Relaxed structures: Fm-3m Au(100) on Pmmm KAuO2(010)

4 cells of Au(100) on 2 of KAuO2(010), with [01-1] along [001]; the film is strained by +4.0% and −0.1% in the plane and −3.5% along its normal. The learned potential PET-MAD placed the film on the substrate, for up to three pairs of terminations. DFT then relaxed up to 6 Å on each side of the interface, with the rest of the substrate held and the rest of the film rigid, and the same atoms of each slab alone.

The interface (Au38K14O28), relaxed in r2SCAN+rVV10:
80
Lattice="0 5.8059 0 -6.0499 0 0 0 0 50.4" pbc="T T F"
K -6.045 5.803 6.973
O -4.54 1.58 8.492
O -1.503 1.58 8.496
Au -6.046 2.903 8.541
Au -3.022 2.902 8.482
O -4.539 4.225 8.495
O -1.505 4.225 8.499
K -3.022 0.001 10.144
K -6.047 0.001 10.327
O -4.537 1.575 12.027
O -1.513 1.575 12.027
Au -3.024 2.904 12.032
Au 0 2.904 12.027
O -4.538 4.232 12.026
O -1.513 4.232 12.026
K -3.025 0 13.777
K 0 0 13.777
O -4.537 1.568 15.537
O -1.512 1.568 15.537
Au -3.025 2.903 15.537
Au 0 2.903 15.537
O -4.537 4.238 15.537
O -1.512 4.238 15.537
K -3.025 0 17.296
K 0 0 17.296
O -4.537 1.568 19.056
O -1.512 1.568 19.056
Au -3.025 2.903 19.056
Au 0 2.903 19.056
O -4.537 4.238 19.056
O -1.512 4.238 19.056
K -3.025 0 20.816
K 0 0 20.816
O -4.537 1.568 22.575
O -1.512 1.568 22.575
Au -3.025 2.903 22.575
Au 0 2.903 22.575
O -4.537 4.238 22.575
O -1.512 4.238 22.575
K -3.025 0 24.335
K 0 0 24.335
O -4.541 1.576 26.084
O -1.514 1.577 26.084
Au -3.028 2.903 26.081
Au -0.003 2.903 26.088
O -4.542 4.231 26.084
O -1.514 4.23 26.085
K -3.03 0.001 27.757
K -0.005 0.001 27.999
O -4.541 1.593 29.584
O -1.52 1.593 29.583
Au -3.03 2.904 29.561
Au -0.005 2.904 29.608
O -4.541 4.215 29.586
O -1.52 4.215 29.585
K -3.03 0.002 30.992
Au -4.61 1.471 33.527
Au -1.455 1.471 33.528
Au -4.61 4.333 33.526
Au -1.455 4.333 33.527
Au -3.033 2.902 35.444
Au -3.033 5.805 35.417
Au -0.008 5.805 35.513
Au -0.008 2.902 35.55
Au -4.527 1.446 37.467
Au -1.541 1.446 37.467
Au -4.527 4.359 37.467
Au -1.541 4.359 37.467
Au -3.034 2.902 39.441
Au -0.009 2.902 39.441
Au -3.034 5.805 39.441
Au -0.009 5.805 39.441
Au -4.549 1.442 41.442
Au -1.524 1.442 41.442
Au -4.549 4.345 41.442
Au -1.524 4.345 41.442
Au -3.036 2.895 43.402
Au -0.011 2.895 43.402
Au -3.036 5.798 43.402
Au -0.011 5.798 43.402

The strained slab of Fm-3m Au(100) alone (Au24), relaxed in r2SCAN+rVV10:
24
Lattice="0 5.8059 0 -6.0499 0 0 0 0 23.04" pbc="T T F"
Au -4.536 1.45 6.567
Au -1.518 1.451 6.564
Au -4.535 4.354 6.567
Au -1.519 4.352 6.564
Au -3.032 2.9 8.533
Au -0.006 2.901 8.525
Au -3.03 5.803 8.532
Au -0.009 5.803 8.525
Au -4.55 1.451 10.526
Au -1.521 1.451 10.526
Au -4.549 4.355 10.527
Au -1.521 4.354 10.526
Au -3.038 0 12.515
Au -0.013 0 12.515
Au -3.038 2.902 12.515
Au -0.013 2.902 12.515
Au -4.553 1.443 14.516
Au -1.528 1.443 14.516
Au -4.553 4.346 14.516
Au -1.528 4.346 14.516
Au -3.039 2.896 16.476
Au -0.014 2.896 16.476
Au -3.039 5.799 16.476
Au -0.014 5.799 16.476
